Relaxed point defects in Er2O2Se (P-3m1)

Each is one defect in a periodic cell, named by the atoms that it adds and removes. Nearby atoms may have rearranged, and its site needn't be the most stable one. Unless it was free, the lattice is the bulk crystal's, which may come from another functional.

One O vacancy (Er24O23Se12, charge +2), loosely relaxed in r2SCAN:
59
Lattice="7.5548 0 -6.722 -3.7774 6.5427 -6.722 3.7774 6.5427 6.722" pbc="T T T"
O 1.809 5.434 -9.232
O 5.7 5.407 -9.239
Er 3.752 4.367 -8.692
Er 1.658 7.522 -8.58
Er 5.878 7.494 -8.58
Se 3.77 6.612 -6.847
Se 5.612 9.783 -6.846
Se 1.889 3.297 -6.719
Se 5.658 3.301 -6.735
Se -0.086 6.531 -6.679
Er 7.556 2.182 -4.993
Er 1.884 5.453 -4.769
Er 3.776 8.724 -4.784
Er 7.56 8.718 -4.768
Er 3.784 2.218 -4.734
Er -1.923 5.441 -4.734
Er 5.688 5.448 -4.73
Er -0.016 8.713 -4.728
Er 5.662 12.019 -4.73
O 0.003 4.371 -4.225
O 3.809 4.394 -4.214
O 1.898 7.634 -4.24
O 5.661 7.645 -4.24
O 3.775 10.895 -4.24
O 7.511 10.915 -4.215
O 5.816 1.184 -4.044
O 7.558 4.191 -4.048
O -2.04 7.719 -4.048
O -0.003 2.186 -2.542
O 3.717 2.176 -2.517
O 1.903 5.448 -2.534
O 5.683 5.534 -2.51
O 9.466 5.507 -2.516
O 0.056 8.673 -2.509
O 3.776 8.724 -2.539
O 7.554 8.743 -2.533
O 1.876 11.99 -2.534
Er 1.84 1.079 -1.993
Er 0.034 4.334 -1.994
Er 3.79 4.382 -1.97
Er 1.939 7.613 -1.973
Er 5.658 7.694 -1.973
Er 9.452 7.681 -1.994
Er 0.01 10.888 -1.97
Er 3.731 10.87 -1.974
Er 7.568 4.621 -1.859
Se 5.722 3.243 -0.124
Se 1.92 3.268 -0.012
Se 0.06 6.477 0.044
Se 3.793 6.532 0.003
Se 11.308 6.524 -0.011
Se 7.588 6.628 0.043
Se 1.871 9.805 0.002
Er 3.778 8.726 1.929
Er 1.915 5.428 1.989
Er 5.673 5.459 1.953
O 3.792 4.324 2.507
O 1.882 7.63 2.497
O 5.671 7.629 2.497

One O vacancy (Er24O23Se12, charge +1, atomic moments summing to 0.6 μB), relaxed in r2SCAN:
59
Lattice="7.5548 0 -6.722 -3.7774 6.5427 -6.722 3.7774 6.5427 6.722" pbc="T T T"
O 1.849 5.444 -9.239
O 5.687 5.434 -9.241
Er 3.766 4.369 -8.689
Er 1.765 7.571 -8.632
Er 5.782 7.561 -8.632
Se 3.779 6.575 -6.779
Se 5.637 9.803 -6.78
Se 1.892 3.284 -6.72
Se 5.659 3.288 -6.73
Se -0.039 6.538 -6.701
Er 7.555 2.183 -4.887
Er 1.887 5.455 -4.766
Er 3.777 8.725 -4.773
Er 7.555 8.722 -4.766
Er 3.783 2.198 -4.747
Er -1.903 5.451 -4.748
Er 5.674 5.451 -4.749
Er -0.006 8.719 -4.75
Er 5.664 12.005 -4.75
O 0.002 4.367 -4.213
O 3.794 4.375 -4.207
O 1.894 7.634 -4.22
O 5.664 7.639 -4.221
O 3.775 10.901 -4.22
O 7.537 10.915 -4.21
O 5.743 1.139 -4.127
O 7.556 4.272 -4.127
O -1.967 7.679 -4.128
O -0.001 2.185 -2.529
O 3.747 2.177 -2.518
O 1.897 5.451 -2.526
O 5.674 5.495 -2.516
O 9.45 5.484 -2.519
O 0.028 8.699 -2.516
O 3.776 8.727 -2.526
O 7.553 8.738 -2.527
O 1.879 11.992 -2.526
Er 1.865 1.085 -1.976
Er 0.018 4.35 -1.976
Er 3.785 4.371 -1.965
Er 1.914 7.624 -1.967
Er 5.662 7.665 -1.967
Er 9.446 7.66 -1.977
Er 0 10.896 -1.967
Er 3.753 10.89 -1.967
Er 7.559 4.504 -1.91
Se 5.692 3.256 -0.057
Se 1.905 3.273 -0.007
Se 0.024 6.515 0.021
Se 3.784 6.537 0.002
Se 11.322 6.531 -0.008
Se 7.569 6.582 0.021
Se 1.878 9.813 0.001
Er 3.778 8.725 1.946
Er 1.9 5.442 1.974
Er 5.669 5.455 1.956
O 3.78 4.344 2.514
O 1.885 7.633 2.508
O 5.669 7.631 2.509

One Se vacancy (Er24O24Se11, charge +2), loosely relaxed in r2SCAN:
59
Lattice="7.5548 0 -6.722 -3.7774 6.5427 -6.722 3.7774 6.5427 6.722" pbc="T T T"
O 1.846 5.442 -9.201
O 5.7 5.419 -9.202
O 3.792 8.766 -9.202
Er 3.766 4.381 -8.678
Er 1.912 7.634 -8.675
Er 5.659 7.613 -8.679
Se 5.733 3.194 -6.723
Se -0.095 6.524 -6.721
Se 3.781 6.54 -6.73
Se 5.703 9.909 -6.724
Er 3.829 2.197 -4.808
Er 1.906 5.426 -4.756
Er 5.684 5.475 -4.755
Er -0.006 8.67 -4.809
Er 3.752 8.722 -4.756
Er 7.518 8.756 -4.807
Er 7.571 2.272 -4.664
Er -1.809 5.393 -4.664
Er 5.581 11.957 -4.663
O 5.769 1.045 -4.244
O 0.024 4.298 -4.164
O 3.809 4.366 -4.22
O 7.601 4.407 -4.166
O -1.975 7.566 -4.247
O 1.883 7.603 -4.221
O 5.65 7.653 -4.221
O 3.718 10.917 -4.165
O 7.546 11.014 -4.245
O 3.838 2.174 -2.568
O -0.031 8.675 -2.569
O 7.531 8.779 -2.567
O 0.021 2.068 -2.489
O 1.904 5.424 -2.515
O 5.684 5.478 -2.512
O 9.531 5.525 -2.488
O 3.748 8.727 -2.513
O 1.782 12.033 -2.488
Er 1.984 1.118 -2.067
Er 9.373 7.699 -2.069
Er -0.023 10.809 -2.07
Er 3.81 4.371 -1.978
Er 1.883 7.6 -1.979
Er 5.643 7.655 -1.979
Er 0.033 4.323 -1.924
Er 7.572 4.406 -1.925
Er 3.731 10.897 -1.925
Se 1.859 3.177 -0.008
Se 5.668 3.272 -0.01
Se 0.004 6.541 -0.013
Se 3.777 6.543 -0.01
Se 7.655 6.56 -0.01
Se 5.669 9.813 -0.01
Se 1.826 9.885 -0.01
Er 5.637 5.448 1.944
Er 1.906 5.48 1.943
Er 3.799 8.694 1.944
O 3.762 4.312 2.468
O 5.721 7.639 2.47
O 1.858 7.672 2.469

One Se vacancy (Er24O24Se11, charge -2), relaxed in r2SCAN:
59
Lattice="7.5548 0 -6.722 -3.7774 6.5427 -6.722 3.7774 6.5427 6.722" pbc="T T T"
O 1.788 5.382 -9.237
O 5.78 5.396 -9.246
O 3.768 8.847 -9.243
Er 3.792 4.469 -8.753
Er 1.977 7.57 -8.75
Er 5.57 7.588 -8.763
Se 5.683 3.252 -6.728
Se -0.026 6.542 -6.727
Se 3.779 6.55 -6.721
Se 5.679 9.839 -6.728
Er 3.735 2.2 -4.761
Er 5.675 5.428 -4.767
Er 1.868 5.455 -4.767
Er 3.796 8.738 -4.769
Er 7.563 8.673 -4.763
Er 0.047 8.753 -4.755
Er 7.546 2.005 -4.737
Er -2.036 5.542 -4.739
Er 5.816 12.071 -4.728
O 5.541 1.156 -4.234
O 0.048 4.324 -4.206
O 3.766 4.372 -4.211
O 7.565 4.416 -4.205
O 1.911 7.63 -4.209
O 5.668 7.612 -4.213
O -1.768 7.71 -4.243
O 7.565 10.759 -4.234
O 3.735 10.886 -4.21
O 0.002 2.15 -2.506
O 3.74 2.195 -2.517
O 1.902 5.464 -2.52
O 5.65 5.455 -2.52
O 9.471 5.47 -2.502
O 0.032 8.747 -2.516
O 3.793 8.702 -2.522
O 7.565 8.681 -2.52
O 1.861 12.017 -2.506
Er 0.031 4.339 -1.977
Er 3.771 4.346 -1.965
Er 7.562 4.397 -1.975
Er 1.885 7.646 -1.966
Er 5.686 7.635 -1.967
Er 3.742 10.888 -1.981
Er 1.888 1.084 -1.944
Er 9.454 7.634 -1.945
Er -0.002 10.912 -1.945
Se 1.873 3.238 0.01
Se 5.676 3.266 -0.024
Se -0.007 6.536 -0.026
Se 3.785 6.534 -0.01
Se 7.594 6.537 0.011
Se 1.875 9.843 0.01
Se 5.67 9.822 -0.025
Er 1.886 5.436 1.962
Er 5.681 5.456 1.962
Er 3.769 8.732 1.961
O 3.783 4.387 2.517
O 1.907 7.612 2.516
O 5.646 7.63 2.514

One Se vacancy (Er24O24Se11, charge -1, atomic moments summing to 0.7 μB), relaxed in r2SCAN:
59
Lattice="7.5548 0 -6.722 -3.7774 6.5427 -6.722 3.7774 6.5427 6.722" pbc="T T T"
O 1.849 5.422 -9.244
O 5.714 5.431 -9.246
O 3.774 8.773 -9.244
Er 3.789 4.392 -8.72
Er 1.912 7.61 -8.72
Er 5.638 7.625 -8.725
Se 5.68 3.247 -6.729
Se -0.028 6.546 -6.728
Se 3.776 6.549 -6.738
Se 5.684 9.839 -6.729
Er 7.55 2.06 -4.757
Er 3.746 2.194 -4.762
Er 5.674 5.428 -4.766
Er -1.988 5.513 -4.759
Er 1.867 5.455 -4.767
Er 0.034 8.745 -4.759
Er 3.797 8.738 -4.768
Er 7.563 8.685 -4.763
Er 5.773 12.048 -4.756
O 5.581 1.137 -4.222
O 0.009 4.349 -4.21
O 3.766 4.371 -4.211
O 7.563 4.371 -4.21
O 1.909 7.635 -4.21
O 5.669 7.614 -4.211
O -1.803 7.685 -4.225
O 7.562 10.803 -4.221
O 3.771 10.904 -4.213
O -0.001 2.167 -2.511
O 3.75 2.189 -2.515
O 5.661 5.447 -2.523
O 1.889 5.46 -2.524
O 9.458 5.457 -2.509
O 0.024 8.743 -2.516
O 3.791 8.718 -2.524
O 7.565 8.695 -2.517
O 1.879 12.006 -2.511
Er 0.005 4.355 -1.977
Er 3.769 4.355 -1.966
Er 7.561 4.367 -1.977
Er 1.892 7.643 -1.967
Er 5.68 7.629 -1.968
Er 3.771 10.903 -1.979
Er 1.873 1.081 -1.948
Er 9.463 7.622 -1.949
Er 0.003 10.925 -1.949
Se 1.872 3.241 0.003
Se 5.672 3.269 -0.018
Se -0.002 6.537 -0.018
Se 3.785 6.533 -0.01
Se 7.592 6.536 0.002
Se 1.879 9.842 0.002
Se 5.666 9.818 -0.018
Er 1.887 5.435 1.962
Er 5.683 5.458 1.96
Er 3.767 8.731 1.96
O 3.787 4.378 2.517
O 1.901 7.615 2.516
O 5.65 7.633 2.516

One Er vacancy (Er23O24Se12, charge -3), loosely relaxed in r2SCAN:
59
Lattice="7.5548 0 -6.722 -3.7774 6.5427 -6.722 3.7774 6.5427 6.722" pbc="T T T"
O 1.938 5.375 -9.231
O 5.636 5.406 -9.222
O 3.779 8.724 -9.141
Er 1.924 7.646 -8.783
Er 5.643 7.661 -8.782
Er 3.804 4.316 -8.667
Se 0.043 6.536 -6.777
Se 5.659 3.251 -6.726
Se -3.759 6.549 -6.721
Se 3.761 6.536 -6.727
Se 5.68 9.809 -6.725
Er 3.791 2.17 -4.76
Er 5.654 5.43 -4.773
Er -1.881 5.47 -4.76
Er 1.871 5.462 -4.758
Er -0.012 8.748 -4.773
Er 3.778 8.725 -4.788
Er 7.558 8.701 -4.758
Er 5.696 11.995 -4.772
O 5.355 0.895 -4.156
O 0.005 4.347 -4.196
O 3.722 4.366 -4.208
O 7.543 4.734 -4.155
O -1.558 7.46 -4.153
O 1.896 7.647 -4.22
O 5.652 7.633 -4.22
O 3.787 10.893 -4.22
O 7.582 10.854 -4.208
O 0.001 2.184 -2.514
O 3.751 2.23 -2.5
O 1.856 5.491 -2.525
O 5.571 5.452 -2.506
O 9.497 5.452 -2.5
O 3.775 8.725 -2.535
O 7.54 8.677 -2.524
O 0.046 8.811 -2.506
O 1.939 12.007 -2.525
Er 7.543 4.326 -2.062
Er 5.652 7.605 -1.982
Er 1.865 7.66 -1.982
Er 3.813 10.911 -1.982
Er 1.893 1.114 -1.922
Er -0.023 4.359 -1.924
Er 3.724 4.362 -1.946
Er 9.463 7.617 -1.924
Er 0.025 10.958 -1.945
Se 7.532 6.512 -0.054
Se -0.011 6.579 -0.054
Se 1.876 3.29 -0.003
Se 5.667 3.289 -0.003
Se 3.77 6.567 -0.002
Se 1.916 9.808 -0.004
Se 5.648 9.801 -0.002
Er 1.873 5.448 1.961
Er 5.685 5.463 1.964
Er 3.78 8.724 1.98
O 3.81 4.41 2.514
O 1.902 7.644 2.526
O 5.653 7.637 2.526

One Er vacancy (Er23O24Se12, charge -2, atomic moments summing to 0.7 μB), loosely relaxed in r2SCAN:
59
Lattice="7.5548 0 -6.722 -3.7774 6.5427 -6.722 3.7774 6.5427 6.722" pbc="T T T"
O 1.931 5.37 -9.221
O 5.638 5.405 -9.22
O 3.772 8.732 -9.137
Er 1.926 7.642 -8.782
Er 5.633 7.664 -8.773
Er 3.804 4.328 -8.67
Se 0.024 6.553 -6.777
Se 5.709 3.224 -6.713
Se 3.764 6.545 -6.726
Se 5.671 9.848 -6.725
Er 3.784 2.17 -4.755
Er 5.66 5.442 -4.78
Er -1.879 5.461 -4.752
Er 1.876 5.46 -4.77
Er 3.78 8.716 -4.779
Er 7.559 8.714 -4.765
Er -0.003 8.721 -4.739
Er 5.676 11.988 -4.748
O 0.01 4.349 -4.207
O 3.733 4.369 -4.222
O 7.551 4.739 -4.158
O 1.902 7.638 -4.212
O 5.66 7.64 -4.225
O 3.774 10.885 -4.216
O 7.576 10.864 -4.207
O 5.34 0.892 -4.149
O -1.569 7.457 -4.145
O 0.014 2.188 -2.519
O 3.74 2.245 -2.496
O 1.861 5.474 -2.527
O 5.578 5.454 -2.515
O 9.513 5.468 -2.49
O 3.78 8.72 -2.532
O 7.547 8.688 -2.526
O 0.048 8.8 -2.495
O 1.928 12.004 -2.524
Er 7.557 4.33 -2.071
Er 1.91 1.1 -1.958
Er -0.029 4.373 -1.955
Er 3.741 4.38 -1.984
Er 5.66 7.612 -1.993
Er 1.873 7.656 -1.975
Er 0.03 10.941 -1.952
Er 3.807 10.906 -1.975
Er 9.462 7.634 -1.946
Se 7.531 6.508 -0.056
Se 0.001 6.563 -0.058
Se 0.023 0.061 0.016
Se 1.822 3.233 0.047
Se 5.632 3.301 -0.004
Se 3.766 6.532 -0.009
Se 1.919 9.82 -0.004
Se 5.657 9.775 -0.006
Er 1.877 5.47 1.983
Er 5.674 5.456 1.969
Er 3.78 8.726 1.97
O 3.802 4.395 2.514
O 5.652 7.63 2.512
O 1.905 7.656 2.519

One interstitial Se atom (Er24O24Se13, charge -2), loosely relaxed in r2SCAN:
61
Lattice="7.5548 0 -6.722 -3.7774 6.5427 -6.722 3.7774 6.5427 6.722" pbc="T T T"
Se 3.778 6.551 -10.107
O 1.652 5.269 -9.211
O 5.93 5.31 -9.205
O 3.758 9.029 -9.221
Er 3.785 4.314 -8.747
Er 1.842 7.647 -8.744
Er 5.708 7.657 -8.738
Se 0.007 6.542 -6.753
Se 5.67 3.27 -6.737
Se 3.776 6.542 -6.731
Se 5.668 9.818 -6.747
Er 3.667 2.238 -4.785
Er 1.906 5.468 -4.803
Er 5.648 5.457 -4.805
Er 7.566 8.602 -4.785
Er 3.79 8.705 -4.805
Er 0.11 8.786 -4.787
Er 7.554 2.234 -4.749
Er -1.836 5.435 -4.74
Er 5.628 11.969 -4.747
O 5.378 1.193 -4.273
O 7.559 4.484 -4.256
O -1.618 7.77 -4.276
O 7.593 10.608 -4.276
O 3.679 10.845 -4.252
O 0.109 4.304 -4.249
O 3.772 4.396 -4.232
O 1.925 7.625 -4.233
O 5.646 7.611 -4.234
O 5.629 5.481 -2.551
O 3.774 8.679 -2.55
O 0.01 2.153 -2.529
O 3.673 2.245 -2.51
O 1.932 5.475 -2.547
O 9.47 5.479 -2.532
O 7.558 8.606 -2.511
O 0.102 8.787 -2.511
O 1.86 12.004 -2.53
Er 1.876 1.075 -1.96
Er 0.111 4.306 -1.975
Er 3.78 4.38 -1.984
Er 7.551 4.489 -1.982
Er 1.902 7.628 -1.984
Er 5.655 7.63 -1.985
Er 9.466 7.632 -1.959
Er 3.678 10.837 -1.976
Er -0.005 10.926 -1.96
Se 5.677 3.292 -0.054
Se 0.018 6.523 -0.051
Se 1.914 3.276 0.017
Se 3.779 6.543 -0.024
Se 7.541 6.556 0.005
Se 1.888 9.793 0.007
Se 5.643 9.812 -0.048
Er 1.908 5.463 1.942
Er 5.658 5.46 1.943
Er 3.781 8.711 1.943
O 3.785 4.407 2.506
O 1.932 7.609 2.507
O 5.626 7.612 2.509
Se 3.779 6.545 6.684

One interstitial Se atom (Er24O24Se13, charge -1, atomic moments summing to 1 μB), loosely relaxed in r2SCAN:
61
Lattice="7.5548 0 -6.722 -3.7774 6.5427 -6.722 3.7774 6.5427 6.722" pbc="T T T"
Se 3.78 6.546 -10.108
O 1.771 5.371 -9.277
O 5.916 5.307 -9.213
O 3.754 9.012 -9.212
Er 3.84 4.275 -8.73
Er 1.84 7.722 -8.721
Er 5.718 7.657 -8.651
Se 5.669 3.27 -6.741
Se 0.005 6.542 -6.749
Se 3.772 6.547 -6.732
Se 5.668 9.817 -6.746
Er 3.672 2.239 -4.788
Er 7.499 2.27 -4.761
Er -1.836 5.361 -4.765
Er 1.905 5.472 -4.795
Er 5.636 5.468 -4.796
Er 7.571 8.601 -4.789
Er 0.042 8.75 -4.77
Er 3.777 8.711 -4.797
Er 5.619 11.973 -4.834
O 5.409 1.216 -4.271
O 0.104 4.299 -4.253
O 7.591 10.618 -4.279
O 3.734 10.873 -4.253
O 3.766 4.395 -4.227
O 7.543 4.478 -4.249
O 1.895 7.638 -4.226
O 5.645 7.622 -4.231
O -1.756 7.701 -4.209
O 3.77 8.709 -2.552
O 0.016 2.149 -2.534
O 3.68 2.246 -2.508
O 1.928 5.476 -2.543
O 5.627 5.487 -2.544
O 9.471 5.465 -2.534
O 7.573 8.609 -2.517
O 0.049 8.756 -2.511
O 1.888 11.99 -2.536
Er 1.878 1.07 -1.968
Er 0.109 4.304 -1.975
Er 3.779 4.386 -1.977
Er 7.545 4.485 -1.977
Er 1.895 7.635 -1.983
Er 5.654 7.642 -1.987
Er 9.478 7.619 -1.968
Er 0.006 10.918 -1.967
Er 3.745 10.876 -1.994
Se 5.656 9.831 -0.063
Se 1.903 3.26 0.027
Se 5.663 3.29 -0.021
Se 0.018 6.516 -0.039
Se 3.779 6.543 -0.023
Se 7.544 6.563 -0.005
Se 1.905 9.793 -0.026
Er 1.907 5.448 1.945
Er 5.666 5.45 1.942
Er 3.782 8.701 1.936
O 3.79 4.376 2.509
O 1.934 7.601 2.502
O 5.632 7.61 2.502
Se 3.782 6.537 6.687

One interstitial Er atom (Er25O24Se12, charge +2, atomic moments summing to 1.1 μB), loosely relaxed in r2SCAN:
61
Lattice="7.5548 0 -6.722 -3.7774 6.5427 -6.722 3.7774 6.5427 6.722" pbc="T T T"
Se 3.783 6.543 -13.354
Er 3.78 6.543 -10.096
O 5.629 5.447 -9.283
O 1.919 5.475 -9.253
O 3.764 8.693 -9.279
Er 5.85 7.712 -8.554
Er 3.754 4.119 -8.535
Er 1.692 7.789 -8.531
Se 3.77 6.54 -6.812
Se 5.669 3.274 -6.725
Se 0.007 6.541 -6.724
Se 5.669 9.814 -6.724
Er 7.58 2.428 -4.916
Er -1.684 5.295 -4.92
Er 5.486 11.912 -4.896
Er 1.943 5.443 -4.768
Er 5.655 5.501 -4.766
Er 3.749 8.694 -4.766
Er 3.78 2.169 -4.743
Er -0.009 8.728 -4.74
Er 7.568 8.725 -4.746
O 5.703 1.096 -4.166
O 0.083 4.321 -4.216
O 3.798 4.367 -4.225
O 7.564 4.45 -4.216
O -1.911 7.612 -4.197
O 1.888 7.615 -4.227
O 5.653 7.646 -4.225
O 3.718 10.864 -4.21
O 7.575 10.93 -4.17
O -0.014 2.177 -2.499
O 3.698 2.221 -2.507
O 9.46 5.441 -2.501
O 1.894 5.461 -2.53
O 5.662 5.456 -2.53
O 7.552 8.636 -2.51
O 3.78 8.718 -2.528
O 0.065 8.763 -2.514
O 1.894 12.01 -2.496
Er 1.84 1.097 -1.956
Er 0.001 4.375 -1.982
Er 3.766 4.403 -1.978
Er 7.547 4.359 -1.979
Er 1.922 7.628 -1.979
Er 5.64 7.605 -1.974
Er 9.461 7.587 -1.96
Er 0.03 10.933 -1.96
Er 3.794 10.898 -1.985
Se 1.913 3.305 -0.013
Se 5.654 3.307 0.006
Se 0.035 6.536 0.004
Se 3.782 6.543 -0.001
Se 7.529 6.547 -0.009
Se 1.909 9.774 -0.01
Se 5.644 9.785 0.009
Er 1.921 5.485 1.97
Er 5.638 5.454 1.977
Er 3.797 8.682 1.975
O 3.778 4.367 2.524
O 1.9 7.632 2.527
O 5.666 7.622 2.528

O in place of one Er atom (Er23O25Se12, charge -1), loosely relaxed in r2SCAN:
60
Lattice="7.5548 0 -6.722 -3.7774 6.5427 -6.722 3.7774 6.5427 6.722" pbc="T T T"
O 3.875 6.271 -12.342
O 1.88 5.419 -9.201
O 5.615 5.417 -9.179
O 3.785 8.777 -9.124
Er 1.935 7.689 -8.778
Er 5.62 7.678 -8.74
Er 3.734 4.359 -8.636
Se -0.03 6.546 -6.772
Se 5.557 3.389 -6.744
Se 3.721 6.598 -6.713
Se 5.692 9.899 -6.718
Er 3.817 2.207 -4.807
Er 1.867 5.458 -4.754
Er 5.661 5.478 -4.763
Er 3.755 8.736 -4.766
Er 7.499 8.729 -4.761
Er -1.889 5.433 -4.658
Er 0.019 8.693 -4.711
Er 5.702 12.015 -4.693
O 5.371 0.948 -4.16
O 0.023 4.321 -4.163
O 3.736 4.406 -4.221
O 1.894 7.616 -4.18
O 5.614 7.653 -4.21
O 3.735 10.896 -4.195
O 7.571 4.807 -4.08
O -1.545 7.453 -4.105
O 7.549 10.801 -4.124
O 0.018 2.174 -2.477
O 3.761 2.287 -2.524
O 1.854 5.438 -2.474
O 5.565 5.472 -2.488
O 3.746 8.723 -2.505
O 7.467 8.688 -2.509
O 0.057 8.804 -2.475
O 1.867 12.02 -2.52
O 9.597 5.58 -2.4
Er 2.017 1.095 -2.097
Er 3.765 4.398 -2.009
Er 7.545 4.359 -2.001
Er 5.616 7.622 -1.965
Er 9.337 7.742 -1.987
Er 0.029 10.896 -1.98
Er 3.776 10.909 -1.961
Er -0.064 4.393 -1.937
Er 1.866 7.644 -1.942
Se 0.158 1.046 -0.034
Se 5.585 3.296 0.004
Se 3.706 6.487 0.024
Se 7.586 6.533 -0.038
Se 0.006 6.557 -0.028
Se 5.594 9.797 0.006
Se 1.873 9.861 0.016
Se 1.6 3.037 0.191
Er 5.667 5.443 1.938
Er 3.773 8.741 1.974
Er 1.876 5.538 2.071
O 3.755 4.369 2.513
O 5.668 7.635 2.452
O 1.869 7.712 2.531

O in place of one Er atom (Er23O25Se12, charge -3), loosely relaxed in r2SCAN:
60
Lattice="7.5548 0 -6.722 -3.7774 6.5427 -6.722 3.7774 6.5427 6.722" pbc="T T T"
O 2.067 5.359 -9.23
O 5.675 5.428 -9.232
O 3.783 8.719 -9.165
Er 5.667 7.677 -8.803
Er 3.874 4.309 -8.674
Er 1.93 7.652 -8.701
Se 0.07 6.563 -6.788
Se 1.896 3.277 -6.74
Se 5.697 3.252 -6.696
Se 3.795 6.542 -6.739
Se -3.71 6.57 -6.729
Se 5.718 9.813 -6.749
Er 3.738 2.238 -4.777
Er 5.697 5.442 -4.784
Er -1.849 5.493 -4.772
Er 1.889 5.491 -4.764
Er 3.811 8.701 -4.801
Er 7.596 8.7 -4.775
Er 0.033 8.785 -4.781
Er 5.728 11.918 -4.801
O 5.558 1.013 -4.21
O 0.03 4.379 -4.207
O 3.736 4.417 -4.222
O 7.591 4.748 -4.172
O -1.519 7.486 -4.169
O 5.698 7.637 -4.236
O 1.921 7.664 -4.231
O 3.833 10.808 -4.249
O 7.635 10.841 -4.233
O 4.3 0.277 -3.807
O 0.017 2.22 -2.512
O 3.801 2.344 -2.495
O 1.874 5.521 -2.53
O 5.619 5.467 -2.524
O 9.549 5.458 -2.519
O 3.82 8.725 -2.54
O 7.587 8.683 -2.538
O 0.076 8.841 -2.521
O 2.004 12.05 -2.546
Er 7.58 4.333 -2.083
Er 1.954 1.161 -1.964
Er 5.695 7.617 -1.999
Er 1.901 7.689 -1.99
Er 3.885 10.946 -2.032
Er 0.083 10.985 -1.971
Er 0.012 4.382 -1.928
Er 3.758 4.425 -1.943
Er 9.504 7.623 -1.938
Se 7.585 6.53 -0.092
Se 0.018 6.598 -0.068
Se 1.909 3.313 -0.006
Se 5.712 3.314 -0.013
Se 3.817 6.608 -0.008
Se 1.961 9.843 -0.034
Er 1.931 5.464 1.946
Er 5.783 5.519 1.958
Er 3.777 8.763 1.966
O 3.885 4.449 2.497
O 1.931 7.653 2.511
O 5.606 7.716 2.505

O in place of one Er atom (Er23O25Se12, charge -5), loosely relaxed in r2SCAN:
60
Lattice="7.5548 0 -6.722 -3.7774 6.5427 -6.722 3.7774 6.5427 6.722" pbc="T T T"
O 1.987 5.272 -9.274
O 5.692 5.355 -9.235
O 4.013 8.611 -9.165
Er 1.988 7.844 -8.951
Er 5.775 7.585 -8.769
Er 3.848 4.308 -8.679
Se 0.075 6.536 -6.826
Se 5.724 9.78 -6.76
Se 5.702 3.22 -6.744
Se -3.732 6.514 -6.7
Se 3.79 6.516 -6.749
Se 1.924 9.809 -6.71
Er -1.84 5.423 -4.78
Er 1.832 5.483 -4.787
Er 0.04 8.739 -4.798
Er 3.825 8.687 -4.821
Er 7.588 8.663 -4.785
Er 5.722 11.896 -4.799
Er 3.897 2.227 -4.689
Er 5.627 5.304 -4.695
O 3.576 4.418 -4.27
O 5.692 7.666 -4.254
O 3.809 10.853 -4.255
O 5.287 0.738 -4.205
O 0.019 4.305 -4.215
O 7.624 4.919 -4.19
O -1.432 7.383 -4.162
O 1.936 7.647 -4.244
O 7.646 10.815 -4.232
O 5.619 3.294 -3.233
O 3.796 8.732 -2.557
O 3.57 2.121 -2.482
O 0.007 2.158 -2.522
O 1.839 5.49 -2.54
O 9.609 5.458 -2.54
O 5.512 5.657 -2.499
O 7.598 8.681 -2.547
O 0.116 8.793 -2.525
O 1.966 11.967 -2.547
Er 7.399 4.199 -2.222
Er 3.865 4.268 -2.059
Er 1.922 7.623 -2.001
Er 5.688 7.673 -1.995
Er 0.055 10.924 -1.97
Er 3.863 10.912 -2.012
Er 1.854 1.05 -1.938
Er 0.033 4.325 -1.931
Er 9.47 7.574 -1.945
Se 7.565 6.465 -0.113
Se 0.043 6.553 -0.067
Se 1.926 3.278 0.007
Se 3.802 6.554 -0.021
Se 1.964 9.786 -0.027
Se 5.68 9.79 -0.007
Er 1.972 5.469 1.939
Er 5.742 5.46 1.927
Er 3.828 8.695 1.957
O 3.881 4.38 2.486
O 1.944 7.648 2.5
O 5.647 7.594 2.488

O in place of one Er atom (Er23O25Se12, charge -2, atomic moments summing to 0.7 μB), loosely relaxed in r2SCAN:
60
Lattice="7.5548 0 -6.722 -3.7774 6.5427 -6.722 3.7774 6.5427 6.722" pbc="T T T"
O 1.911 5.396 -9.206
O 5.595 5.416 -9.21
O 3.762 8.752 -9.121
Er 1.918 7.663 -8.766
Er 5.619 7.674 -8.758
Er 3.759 4.337 -8.651
Se -0.04 6.582 -6.766
Se 7.533 6.577 -6.755
Se 1.874 3.272 -6.706
Se 5.682 3.291 -6.695
Se 3.751 6.542 -6.7
Se 5.631 9.786 -6.683
Se 7.561 1.008 -6.445
O 7.557 12.221 -6.334
Er 3.794 2.184 -4.752
Er -1.956 5.463 -4.761
Er 1.855 5.491 -4.759
Er 5.705 11.972 -4.757
Er 5.668 5.471 -4.723
Er 3.745 8.743 -4.749
Er 7.522 8.704 -4.742
Er -0.02 8.769 -4.708
O -0.027 4.402 -4.221
O 3.733 4.394 -4.204
O 5.624 7.647 -4.184
O 1.867 7.665 -4.188
O 3.744 10.921 -4.173
O 5.362 0.898 -4.149
O 7.574 4.783 -4.083
O -1.575 7.463 -4.132
O 7.546 10.807 -4.126
O -0.002 2.263 -2.556
O 3.754 2.27 -2.505
O 1.854 5.499 -2.522
O 5.576 5.47 -2.471
O 3.756 8.745 -2.5
O 7.517 8.679 -2.494
O 0.023 8.849 -2.452
O 9.555 5.547 -2.388
O 1.861 12.078 -2.438
Er 1.921 1.189 -1.991
Er 7.542 4.348 -1.995
Er -0.044 4.428 -1.975
Er 3.738 4.4 -1.959
Er 1.849 7.676 -1.951
Er 9.42 7.7 -1.975
Er 5.632 7.625 -1.946
Er 3.784 10.942 -1.948
Er 0.009 10.974 -1.805
Se 1.838 3.328 0.025
Se 5.628 3.31 0.03
Se 7.578 6.534 -0.026
Se 3.762 6.552 0.029
Se 1.922 9.793 0.025
Er 1.897 5.495 2.037
Er 5.653 5.473 2.007
Er 3.775 8.763 1.965
O 1.888 7.678 2.526
O 5.659 7.659 2.512
O 3.788 4.424 2.577
